Relaxed structures from a DFT study of an O vacancy holding one H in amorphous InGaZnO4

They can include metastable forms and reference structures, such as a clean host or a free molecule. Learned potentials proposed many of the starting structures, and made any amorphous part.

A periodic cell (Ga24HIn24O95Zn24, charge +1), relaxed in r2SCAN:
168
Lattice="12.9591 0 0 0 12.9591 0 0 0 12.9591" pbc="T T T"
Ga 9.24 12.305 0.121
Zn 1.098 10.171 0.159
O 3.391 5.76 0.255
In 5.426 6.189 0.347
O 10.438 0.672 0.415
Zn 8.738 8.216 0.356
Zn 11.174 9.837 0.413
In 10.3 2.701 0.633
In 12 6.94 0.899
O 0.503 0.961 1.133
O 7.609 6.82 1.135
O 2.648 9.641 1.147
Zn 11.907 12.755 1.168
O 9.65 4.533 1.305
O 12.55 10.935 1.285
O 6.634 2.533 1.433
O 10.388 8.308 1.354
O 6.329 12.288 1.517
O 3.437 12.841 1.489
In 2.522 4.346 1.557
In 4.253 10.921 1.559
O 6.077 9.545 1.686
O 9.061 11.41 1.753
O 3.969 2.922 1.99
Ga 7.372 10.813 2.144
Zn 1.629 12.6 2.104
O 0.8 6.996 2.175
Ga 6.715 0.924 2.319
O 5.57 5.378 2.258
O 0.64 3.966 2.412
Ga 5.584 3.581 2.612
Ga 3.661 1.274 2.666
O 10.963 2.522 2.675
In 2.216 8.359 2.664
O 11.454 6.043 2.936
Ga 7.672 6.398 2.94
In 12.929 2.047 3.082
O 4.12 7.784 3.077
O 8.335 0.938 3.163
Ga 0.325 5.583 3.243
Ga 12.53 10.911 3.229
Zn 9.848 12.578 3.224
O 11.753 12.61 3.195
In 10.184 4.35 3.346
O 1.396 11.169 3.338
O 1.989 1.234 3.49
O 2.892 5.246 3.512
Zn 10.599 7.897 3.545
O 5.289 1.034 3.594
O 8.157 4.736 3.645
Ga 4.572 6.109 3.791
O 4.203 10.763 3.757
In 5.547 9.094 3.879
O 11.874 9.366 3.931
O 7.213 10.432 3.92
O 8.772 7.496 4.033
O 6.325 7.01 4.096
O 5.414 3.912 4.453
O 1.924 8.859 4.683
Zn 5.032 12.302 4.656
Ga 2.415 10.8 4.922
O 0.55 5.459 5.055
O 9.458 12.134 5.123
In 8.087 1.052 5.165
O 0.038 1.799 5.169
Zn 7.181 4.441 5.242
Ga 1.805 1.177 5.444
O 10.852 4.053 5.392
O 3.118 12.621 5.393
Ga 7.501 7.662 5.529
Zn 8.171 10.664 5.534
In 2.464 4.732 5.555
O 11.288 7.194 5.602
O 4.084 6.256 5.701
O 2.877 2.688 5.835
In 12.88 8.907 5.764
O 6.607 12.625 5.767
Ga 11.875 5.469 5.927
O 0.647 10.924 5.916
O 6.047 8.839 5.99
In 4.97 2.575 6.128
O 7.146 2.667 6.14
Zn 11.479 2.328 6.228
In 3.053 8.062 6.344
O 8.713 8.851 6.443
O 7.137 6.006 6.503
O 3.44 10.168 6.555
O 9.617 1.445 6.65
Ga 10.276 7.952 6.949
Ga 9.899 12.528 6.879
O 1.385 0.37 7.242
O 1.167 7.915 7.156
Ga 5.397 6.014 7.345
O 11.403 9.365 7.266
Ga 0.155 11.882 7.354
O 4.799 1.007 7.531
O 8.422 11.519 7.515
In 3.46 12.198 7.46
O 4.88 4.216 7.562
Ga 6.651 12.548 7.622
O 2.123 5.087 7.659
O 12.207 5.441 7.716
O 11.469 12.631 7.742
Zn 8.153 2.322 7.832
O 4.365 7.447 7.996
In 5.334 9.437 7.955
O 12.411 2.415 8.145
Zn 8.174 5.61 8.232
O 5.344 11.473 8.232
O 9.638 6.842 8.275
Zn 8.578 9.688 8.318
In 0.844 6.533 8.627
Zn 1.387 1.7 8.674
Ga 3.362 4.216 8.67
O 7.229 0.873 8.789
O 8.42 3.838 8.906
Ga 12.209 4.056 8.877
O 0.189 11.031 9.044
O 6.427 6.042 9.121
O 7.013 9.047 9.149
Zn 11.914 9.538 9.121
Zn 11.574 0.96 9.273
O 2.969 2.55 9.305
O 2.735 12.401 9.392
In 4.857 1.466 9.609
O 4.051 9.473 9.729
O 12.313 7.691 9.793
O 9.967 9.298 9.795
O 9.869 1.444 9.925
O 10.854 4.448 10.091
O 0.505 4.623 10.141
In 4.016 7.464 10.14
H 8.39 11.51 10.127
O 3.933 5.209 10.172
In 10.339 7.097 10.245
Ga 1.115 12.051 10.244
Zn 8.283 0.363 10.316
Ga 9.47 3.211 10.276
Zn 5.95 4.614 10.334
Zn 7.029 7.55 10.309
O 0.345 0.823 10.415
O 2.003 7.05 10.392
O 5.991 2.759 10.705
In 3.838 11.209 10.796
O 4.95 0.012 11.007
Ga 9.025 10.322 11.015
O 8.558 7.046 11.349
Zn 0.522 7.683 11.408
In 2.248 5.116 11.531
Ga 12.114 4.803 11.615
O 5.478 7.613 11.721
O 1.812 11.258 11.705
O 8.831 3.267 11.999
O 10.295 11.072 12.145
O 7.859 0.145 12.185
O 6.614 4.876 12.239
O 10.824 6.099 12.177
In 0.693 1.941 12.252
O 11.943 3.11 12.329
O 7.929 9.66 12.345
Zn 6.809 2.867 12.44
Zn 6.056 12.476 12.447
O 0.426 5.886 12.499
O 4.949 10.805 12.517
O 2.114 3.329 12.601
Zn 6.041 9.252 12.615
In 8.658 5.383 12.689
O 12.736 8.726 12.75

A periodic cell (Ga24HIn24O95Zn24, charge +1), relaxed in HSE06:
168
Lattice="12.9591 0 0 0 12.9591 0 0 0 12.9591" pbc="T T T"
Ga 9.229 12.301 0.126
O 3.401 5.746 0.242
Zn 1.107 10.171 0.16
In 5.428 6.173 0.339
O 10.41 0.673 0.445
Zn 8.746 8.208 0.374
Zn 11.201 9.845 0.408
In 10.312 2.702 0.623
In 12.018 6.956 0.889
O 0.494 0.976 1.144
O 7.62 6.808 1.137
O 2.637 9.652 1.183
Zn 11.896 12.775 1.205
O 9.627 4.507 1.298
O 10.411 8.31 1.343
O 12.564 10.949 1.288
O 6.617 2.54 1.436
In 2.54 4.352 1.549
O 6.324 12.309 1.511
O 3.422 12.832 1.498
In 4.241 10.922 1.565
O 6.059 9.564 1.695
O 9.028 11.407 1.751
O 3.961 2.919 1.979
Zn 1.618 12.611 2.131
O 0.8 7.019 2.184
Ga 7.34 10.834 2.156
Ga 6.709 0.937 2.322
O 5.555 5.382 2.251
O 0.669 3.988 2.402
Ga 5.564 3.587 2.611
Ga 3.661 1.273 2.655
O 11.006 2.552 2.65
In 2.217 8.366 2.685
O 11.461 6.037 2.911
Ga 7.684 6.414 2.945
In 0.002 2.092 3.081
O 4.114 7.805 3.106
O 8.318 0.944 3.183
Ga 0.33 5.595 3.232
Ga 12.523 10.905 3.23
Zn 9.816 12.557 3.23
O 11.718 12.577 3.204
In 10.196 4.351 3.329
O 1.377 11.189 3.371
O 1.998 1.248 3.491
O 2.91 5.246 3.508
Zn 10.608 7.89 3.546
O 5.279 1.028 3.579
O 8.192 4.773 3.663
Ga 4.572 6.127 3.788
O 4.201 10.768 3.758
In 5.54 9.108 3.894
O 11.882 9.364 3.948
O 7.191 10.45 3.929
O 8.763 7.533 4.026
O 6.325 7.016 4.086
O 5.42 3.894 4.449
O 1.921 8.867 4.691
Zn 5.025 12.309 4.659
Ga 2.406 10.804 4.94
O 0.561 5.448 5.038
O 9.441 12.114 5.126
In 8.065 1.045 5.173
O 0.05 1.801 5.152
Zn 7.178 4.437 5.228
Ga 1.814 1.19 5.446
O 10.876 4.053 5.369
O 3.111 12.624 5.409
In 2.475 4.745 5.548
Ga 7.494 7.656 5.528
Zn 8.216 10.608 5.516
O 11.292 7.178 5.599
O 4.075 6.272 5.7
O 2.885 2.707 5.823
In 12.883 8.915 5.774
O 6.584 12.666 5.787
Ga 11.894 5.462 5.919
O 6.054 8.838 5.991
O 0.657 10.911 5.954
O 7.136 2.667 6.138
Zn 11.488 2.33 6.216
In 4.969 2.586 6.152
In 3.051 8.072 6.347
O 8.722 8.826 6.449
O 7.129 6.008 6.499
O 9.605 1.432 6.627
O 3.444 10.166 6.555
Ga 10.285 7.924 6.947
Ga 9.895 12.525 6.866
O 1.171 7.903 7.144
O 1.382 0.384 7.243
O 11.404 9.335 7.266
Ga 5.398 6.022 7.351
Ga 0.16 11.899 7.363
O 8.433 11.502 7.51
In 3.478 12.207 7.46
O 4.758 1.038 7.559
O 4.868 4.231 7.561
Ga 6.693 12.508 7.627
O 2.124 5.092 7.65
O 12.223 5.435 7.706
O 11.466 12.642 7.719
Zn 8.143 2.315 7.824
O 4.367 7.456 7.997
In 5.339 9.432 7.96
O 12.408 2.425 8.152
Zn 8.17 5.603 8.231
O 5.351 11.466 8.198
O 9.646 6.83 8.281
Zn 8.583 9.668 8.323
In 0.849 6.534 8.617
Zn 1.387 1.704 8.681
Ga 3.353 4.224 8.667
O 7.245 0.85 8.774
O 8.448 3.827 8.89
Ga 12.215 4.065 8.881
O 6.427 6.035 9.118
O 7.011 9.03 9.141
Zn 11.908 9.534 9.118
O 0.153 11.056 9.056
Zn 11.58 0.959 9.265
O 2.961 2.567 9.315
O 2.726 12.365 9.375
In 4.833 1.469 9.621
O 4.078 9.471 9.743
O 12.311 7.679 9.784
O 9.967 9.283 9.808
O 9.884 1.444 9.939
O 10.865 4.441 10.097
O 0.506 4.635 10.143
In 4.011 7.468 10.137
H 8.395 11.473 10.106
O 3.921 5.217 10.168
In 10.342 7.092 10.244
Ga 1.114 12.051 10.244
Zn 8.302 0.356 10.304
Ga 9.479 3.21 10.27
Zn 5.928 4.614 10.338
Zn 7.03 7.541 10.32
O 0.359 0.824 10.436
O 2.008 7.05 10.377
O 5.974 2.754 10.701
In 3.825 11.201 10.799
O 4.922 0.005 10.996
Ga 9.024 10.307 11.025
O 8.57 7.004 11.333
Zn 0.513 7.668 11.393
In 2.247 5.119 11.528
Ga 12.121 4.806 11.617
O 5.465 7.604 11.726
O 1.815 11.239 11.688
O 8.837 3.271 11.989
O 7.854 0.101 12.16
O 6.619 4.88 12.237
O 10.842 6.104 12.179
O 10.279 11.065 12.157
In 0.693 1.947 12.266
O 11.952 3.115 12.333
O 7.925 9.615 12.326
Zn 6.813 2.88 12.433
Zn 6.04 12.474 12.437
O 0.434 5.891 12.496
O 4.93 10.806 12.523
O 2.103 3.339 12.595
Zn 6.03 9.257 12.618
In 8.662 5.375 12.688
O 12.752 8.727 12.741

A periodic cell (Ga24HIn24O95Zn24, net moment 1 μB), relaxed in r2SCAN:
168
Lattice="12.9591 0 0 0 12.9591 0 0 0 12.9591" pbc="T T T"
O 7.59 0.249 0.219
Zn 1.161 10.177 0.177
O 3.318 5.781 0.265
Ga 9.166 12.244 0.276
O 10.419 0.598 0.379
In 5.354 6.189 0.393
In 10.228 2.642 0.633
Zn 11.241 9.794 0.553
Zn 8.705 8.284 0.764
In 11.998 6.895 0.971
O 0.533 0.931 1.106
O 2.766 9.698 1.124
Zn 11.938 12.744 1.111
O 7.623 6.772 1.179
O 9.615 4.508 1.28
O 12.61 10.948 1.295
O 6.538 2.527 1.458
O 10.428 8.307 1.518
In 2.467 4.359 1.563
In 4.379 11.013 1.582
O 3.498 12.898 1.639
O 6.142 9.588 1.695
Ga 7.04 0.831 1.909
O 9.021 11.35 1.926
O 3.92 2.974 2.006
Zn 1.664 12.6 2.133
O 0.803 7.05 2.227
O 5.575 5.362 2.266
Ga 7.357 10.797 2.449
O 0.602 3.99 2.452
O 6.172 12.259 2.495
O 10.937 2.515 2.658
Ga 5.557 3.546 2.684
In 2.24 8.434 2.663
Ga 3.622 1.373 2.793
O 8.474 1.074 3.043
O 11.473 6.022 2.972
Ga 7.596 6.288 2.988
O 4.109 7.721 3.047
In 12.89 2.045 3.075
O 11.828 12.649 3.166
Zn 9.931 12.682 3.216
In 10.151 4.352 3.33
Ga 0.379 5.618 3.305
Ga 12.554 10.931 3.254
O 1.435 11.084 3.298
O 1.896 1.242 3.495
O 2.804 5.258 3.534
Zn 10.562 7.871 3.613
O 8.094 4.612 3.659
Ga 4.547 6.039 3.844
O 4.17 10.695 3.803
O 11.824 9.401 3.917
O 5.027 1.405 4.003
In 5.454 9.013 3.982
O 8.776 7.32 4.101
O 7.344 9.975 4.059
O 6.297 6.971 4.151
Zn 5.051 12.397 4.398
O 5.329 4.14 4.477
O 1.863 8.795 4.73
Ga 2.415 10.796 4.928
In 8.022 1.127 5.016
O 9.445 12.195 5.041
O 0.53 5.563 5.135
O 12.928 1.796 5.172
Zn 7.149 4.513 5.326
Ga 1.74 1.177 5.445
O 10.837 4.095 5.372
O 3.043 12.613 5.367
Zn 8.102 10.801 5.549
In 2.43 4.748 5.589
Ga 7.496 7.683 5.565
O 6.612 12.599 5.579
O 3.983 6.309 5.735
O 11.255 7.251 5.656
In 12.828 8.916 5.716
O 0.568 10.955 5.826
In 4.884 2.53 5.924
O 2.767 2.706 5.874
Ga 11.821 5.51 5.954
O 7.064 2.669 6.064
O 5.937 8.726 6.079
Zn 11.421 2.36 6.209
O 9.56 1.528 6.548
In 2.938 8.066 6.452
O 8.673 8.913 6.485
O 7.142 6.039 6.586
O 3.323 10.158 6.59
Ga 9.869 12.63 6.785
Ga 10.232 8.047 7.011
O 1.364 0.389 7.236
O 11.418 9.415 7.292
Ga 0.108 11.935 7.264
O 4.826 0.995 7.437
Ga 5.368 6.039 7.362
O 1.035 8.084 7.399
O 8.327 11.71 7.378
In 3.428 12.188 7.422
Ga 6.49 12.697 7.441
O 4.834 4.218 7.48
O 11.447 12.708 7.645
O 2.098 5.102 7.688
Zn 8.059 2.356 7.76
O 12.139 5.428 7.751
O 4.264 7.451 8.046
In 5.303 9.419 8.003
O 12.391 2.423 8.142
O 5.342 11.466 8.11
Zn 8.421 9.916 8.277
O 9.654 6.964 8.365
Zn 8.161 5.706 8.5
Zn 1.356 1.762 8.623
Ga 3.383 4.212 8.645
O 7.227 0.847 8.713
In 0.819 6.436 8.694
Zn 12.642 9.28 8.767
O 8.415 3.816 8.881
Ga 12.102 4.034 8.913
O 0.292 11.072 8.929
O 6.283 6.078 9.135
O 2.97 2.54 9.249
O 7.005 9.023 9.158
Zn 11.565 0.943 9.252
O 2.789 12.407 9.379
In 4.89 1.495 9.521
O 9.46 10.867 9.603
Zn 8.567 12.737 9.749
O 12.329 7.702 9.842
O 4.077 9.484 9.818
O 9.825 1.298 9.895
O 10.796 4.27 10.184
O 0.427 4.643 10.153
O 3.876 5.186 10.187
In 4.013 7.445 10.18
Ga 1.159 12.077 10.185
Ga 9.346 3.06 10.276
O 0.34 0.817 10.393
Zn 5.913 4.652 10.374
O 1.986 7.051 10.44
In 10.316 7.207 10.362
Zn 7.024 7.592 10.396
O 5.955 2.788 10.679
O 8.456 6.408 10.853
In 3.85 11.242 10.856
O 4.896 0.087 10.964
H 7.766 11.964 11.031
Ga 9.283 9.934 11.119
In 2.204 5.097 11.536
Zn 0.512 7.656 11.482
Ga 12.025 4.772 11.659
O 1.808 11.254 11.67
O 5.455 7.625 11.783
Zn 6.396 12.419 11.862
O 8.747 3.163 12.018
In 0.675 1.927 12.24
O 10.776 6.138 12.23
O 7.982 9.158 12.183
O 6.52 4.853 12.299
O 11.929 3.091 12.419
O 10.168 10.951 12.376
Zn 6.7 2.857 12.455
O 0.369 5.846 12.531
O 5.152 10.951 12.524
O 2.086 3.32 12.601
In 8.595 5.339 12.657
Zn 6.067 9.278 12.658
O 12.779 8.704 12.845

A periodic cell (Ga24HIn24O95Zn24, net moment 1 μB), relaxed in HSE06:
168
Lattice="12.9591 0 0 0 12.9591 0 0 0 12.9591" pbc="T T T"
O 7.572 0.269 0.231
Zn 1.171 10.169 0.174
O 3.326 5.76 0.251
Ga 9.146 12.259 0.281
O 10.402 0.604 0.401
In 5.352 6.165 0.373
Zn 11.261 9.797 0.523
In 10.249 2.647 0.621
Zn 8.72 8.274 0.745
In 12.016 6.907 0.958
O 0.523 0.942 1.11
Zn 11.931 12.752 1.127
O 7.641 6.766 1.18
O 2.748 9.698 1.166
O 9.613 4.49 1.268
O 12.618 10.951 1.287
O 6.53 2.537 1.471
O 10.449 8.307 1.494
In 2.48 4.36 1.556
In 4.355 11.01 1.595
O 6.105 9.61 1.704
O 3.487 12.892 1.655
Ga 7.041 0.847 1.924
O 8.977 11.36 1.92
O 3.914 2.968 1.997
O 0.806 7.054 2.229
Zn 1.653 12.616 2.158
O 5.554 5.375 2.252
O 0.626 3.997 2.441
Ga 7.319 10.813 2.453
O 6.158 12.284 2.497
O 10.968 2.539 2.636
Ga 5.539 3.564 2.671
In 2.239 8.424 2.687
Ga 3.619 1.375 2.795
O 11.478 6.017 2.948
Ga 7.615 6.318 2.991
O 8.465 1.08 3.066
In 12.906 2.073 3.077
O 4.098 7.737 3.093
Ga 12.546 10.923 3.241
O 11.802 12.623 3.16
Zn 9.905 12.656 3.22
In 10.164 4.353 3.312
Ga 0.377 5.616 3.291
O 1.415 11.106 3.326
O 1.897 1.258 3.499
O 2.821 5.251 3.53
Zn 10.571 7.873 3.601
O 8.129 4.657 3.663
Ga 4.55 6.048 3.845
O 4.164 10.703 3.813
O 11.83 9.4 3.927
O 4.999 1.406 4.019
In 5.441 9.025 4.007
O 6.299 6.977 4.142
O 8.771 7.367 4.093
O 7.31 9.998 4.061
Zn 5.056 12.401 4.4
O 5.337 4.137 4.464
O 1.85 8.797 4.737
Ga 2.401 10.799 4.941
In 8.02 1.121 5.029
O 9.445 12.181 5.046
O 0.536 5.539 5.114
O 12.933 1.795 5.16
Zn 7.149 4.508 5.305
O 10.853 4.096 5.352
O 3.027 12.614 5.386
Ga 1.744 1.186 5.45
Zn 8.133 10.769 5.546
In 2.439 4.755 5.58
Ga 7.491 7.682 5.563
O 6.611 12.627 5.587
O 3.972 6.317 5.736
O 11.262 7.238 5.655
In 12.826 8.923 5.723
In 4.887 2.526 5.924
O 2.776 2.719 5.867
Ga 11.837 5.503 5.944
O 0.572 10.942 5.862
O 7.063 2.669 6.058
O 5.94 8.72 6.084
Zn 11.425 2.36 6.199
O 9.558 1.515 6.536
In 2.937 8.071 6.453
O 8.678 8.891 6.492
O 7.136 6.039 6.576
O 3.316 10.151 6.585
Ga 9.863 12.622 6.784
Ga 10.236 8.02 7.008
O 1.356 0.398 7.24
O 11.415 9.389 7.29
Ga 0.109 11.945 7.277
Ga 5.372 6.039 7.363
O 1.041 8.071 7.39
O 8.328 11.689 7.362
In 3.438 12.181 7.418
Ga 6.497 12.688 7.442
O 4.83 0.999 7.452
O 4.829 4.226 7.473
O 11.441 12.707 7.639
O 2.098 5.104 7.679
O 12.156 5.42 7.739
Zn 8.06 2.35 7.756
O 4.273 7.452 8.046
In 5.315 9.408 8.008
O 5.341 11.448 8.065
O 12.391 2.43 8.153
Zn 8.425 9.91 8.281
O 9.657 6.955 8.374
Zn 8.164 5.691 8.471
Zn 1.356 1.758 8.634
Ga 3.38 4.216 8.633
O 7.251 0.828 8.702
In 0.823 6.437 8.683
Zn 12.629 9.284 8.767
O 8.436 3.807 8.875
Ga 12.112 4.042 8.913
O 0.266 11.083 8.945
O 6.3 6.062 9.132
Zn 11.571 0.942 9.249
O 2.976 2.545 9.241
O 7.006 9.015 9.158
O 2.782 12.375 9.362
In 4.874 1.496 9.523
O 9.442 10.873 9.613
O 12.323 7.693 9.831
O 4.098 9.475 9.82
Zn 8.577 12.746 9.765
O 9.841 1.304 9.911
O 0.432 4.655 10.15
O 10.811 4.269 10.182
O 3.869 5.188 10.177
In 4.004 7.446 10.174
Ga 1.162 12.072 10.188
Ga 9.364 3.064 10.274
O 0.357 0.813 10.414
Zn 5.9 4.642 10.376
O 1.99 7.045 10.425
In 10.317 7.201 10.366
Zn 7.019 7.577 10.395
O 5.936 2.775 10.682
In 3.844 11.226 10.845
O 4.915 0.045 10.907
O 8.469 6.437 10.9
Ga 9.24 9.97 11.136
H 7.805 11.97 11.098
In 2.207 5.095 11.53
Zn 0.499 7.631 11.465
Ga 12.037 4.774 11.656
O 1.82 11.236 11.656
O 5.436 7.614 11.785
Zn 6.373 12.41 11.892
O 8.759 3.168 12.01
O 10.8 6.138 12.225
O 7.962 9.181 12.2
In 0.678 1.93 12.252
O 6.529 4.848 12.295
O 11.939 3.091 12.408
O 10.151 10.96 12.389
Zn 6.718 2.854 12.451
O 0.381 5.843 12.528
O 5.116 10.948 12.531
O 2.08 3.324 12.589
In 8.599 5.331 12.663
Zn 6.044 9.277 12.67
O 12.794 8.7 12.83

A periodic cell (Ga24HIn24O95Zn24, charge -1), relaxed in r2SCAN:
168
Lattice="12.9591 0 0 0 12.9591 0 0 0 12.9591" pbc="T T T"
O 7.532 0.367 0.083
Zn 1.106 10.183 0.208
O 10.342 0.576 0.28
O 3.341 5.78 0.264
In 5.38 6.236 0.364
Zn 8.934 8.127 0.523
In 10.206 2.605 0.575
Zn 11.205 9.783 0.599
In 12.017 6.895 0.976
O 0.431 0.912 1.094
Zn 11.808 12.704 1.095
O 9.589 4.454 1.248
O 7.712 6.798 1.181
O 2.669 9.685 1.197
O 12.582 10.946 1.342
O 6.63 2.535 1.468
In 2.524 4.32 1.571
O 6.056 9.572 1.647
In 4.283 11.002 1.605
O 3.474 12.916 1.646
O 10.519 8.264 1.651
O 8.97 11.392 1.739
Ga 7.09 0.793 1.836
O 3.978 2.923 2.02
Zn 1.627 12.65 2.102
O 5.553 5.363 2.213
O 0.807 6.958 2.23
Ga 7.35 10.762 2.289
O 0.629 3.917 2.405
O 6.177 12.249 2.432
O 10.934 2.494 2.606
Ga 5.618 3.563 2.622
In 2.222 8.341 2.659
Ga 3.654 1.341 2.849
O 11.472 5.946 2.972
Ga 7.696 6.351 2.988
O 4.104 7.677 3.041
O 8.466 0.984 3.059
In 12.866 1.998 3.068
Zn 9.836 12.514 3.182
O 11.728 12.638 3.171
In 10.155 4.302 3.304
Ga 0.355 5.516 3.279
Ga 12.543 10.957 3.28
O 1.397 11.229 3.361
O 1.906 1.276 3.495
O 2.819 5.211 3.543
O 8.118 4.647 3.635
Zn 10.616 7.874 3.648
Ga 4.567 5.995 3.811
O 4.194 10.702 3.808
In 5.485 9 3.864
O 7.355 9.995 3.939
O 11.847 9.447 4.014
O 5.045 1.307 4.081
O 6.32 6.964 4.093
O 8.805 7.347 4.18
O 5.356 4.109 4.426
Zn 5.169 12.322 4.391
O 1.905 8.873 4.667
Ga 2.428 10.814 4.913
In 8.031 1.057 5.022
O 0.501 5.461 5.102
O 9.431 12.078 5.137
O 12.922 1.749 5.162
Zn 7.152 4.489 5.274
Ga 1.737 1.152 5.443
O 10.819 4.085 5.387
O 3.029 12.613 5.383
Zn 8.138 10.671 5.511
In 2.403 4.741 5.617
O 11.271 7.275 5.623
Ga 7.452 7.684 5.555
O 4.014 6.258 5.707
O 6.739 12.439 5.685
In 12.855 8.952 5.812
In 4.869 2.533 5.907
O 2.753 2.695 5.884
Ga 11.804 5.523 5.94
O 0.632 10.941 5.945
O 7.067 2.639 6.008
O 5.903 8.737 5.999
Zn 11.444 2.353 6.206
In 3.02 8.073 6.327
O 9.572 1.492 6.495
O 7.075 6.028 6.535
O 8.598 8.976 6.502
O 3.366 10.154 6.583
Ga 9.913 12.6 6.845
Ga 10.183 8.07 6.925
O 1.138 7.926 7.16
O 1.372 0.378 7.273
Ga 5.309 6.012 7.322
O 11.348 9.432 7.313
O 4.771 0.988 7.417
Ga 0.127 11.903 7.367
In 3.378 12.165 7.433
O 4.81 4.189 7.479
Ga 6.371 12.776 7.471
O 11.52 12.812 7.622
Zn 8.164 2.426 7.668
O 2.076 5.09 7.722
O 12.173 5.505 7.728
In 5.298 9.427 7.948
O 8.663 11.769 7.945
O 4.264 7.454 8
O 12.482 2.509 8.105
O 5.318 11.464 8.085
O 9.618 6.862 8.167
Zn 8.076 5.728 8.346
Zn 8.553 9.886 8.511
O 7.149 1.007 8.618
Zn 1.398 1.769 8.626
Ga 3.368 4.214 8.669
In 0.824 6.576 8.657
O 8.319 3.893 8.822
Ga 12.184 4.111 8.879
O 6.23 6.062 9.105
O 6.985 9.029 9.121
O 0.052 11.086 9.081
Zn 11.639 1.05 9.225
Zn 11.77 9.585 9.2
O 3.006 2.529 9.283
O 2.675 12.334 9.388
In 4.931 1.51 9.523
Zn 8.558 0.113 9.609
O 9.879 1.599 9.565
O 12.272 7.718 9.819
O 4.074 9.471 9.772
O 9.867 9.28 9.916
O 10.801 4.49 10.077
In 4.018 7.451 10.147
Ga 9.37 3.255 10.179
O 0.447 4.665 10.175
O 3.87 5.207 10.199
In 10.302 7.028 10.164
Zn 7.004 7.545 10.283
Ga 1.053 12.07 10.254
O 0.329 0.863 10.411
Zn 5.919 4.651 10.389
O 1.976 7.093 10.435
O 5.905 2.794 10.738
O 5.117 12.83 10.687
O 8.439 6.399 10.789
In 3.78 11.214 10.82
H 8.76 12.417 10.992
Zn 0.459 7.697 11.439
In 2.188 5.135 11.549
Ga 12.018 4.823 11.637
Ga 9.126 9.641 11.634
O 1.752 11.285 11.725
O 5.53 7.691 11.764
O 8.777 3.217 11.918
Zn 6.363 12.226 11.934
O 7.571 10.626 12.057
O 10.75 6.168 12.217
In 0.635 1.964 12.266
O 11.871 3.111 12.313
O 6.535 4.86 12.3
O 10.337 10.935 12.274
Zn 6.78 2.815 12.447
O 0.357 5.872 12.522
O 2.079 3.333 12.605
In 8.608 5.347 12.628
Zn 6.098 9.399 12.593
O 4.88 10.938 12.561
O 12.766 8.701 12.853
Ga 9.078 12.2 12.901
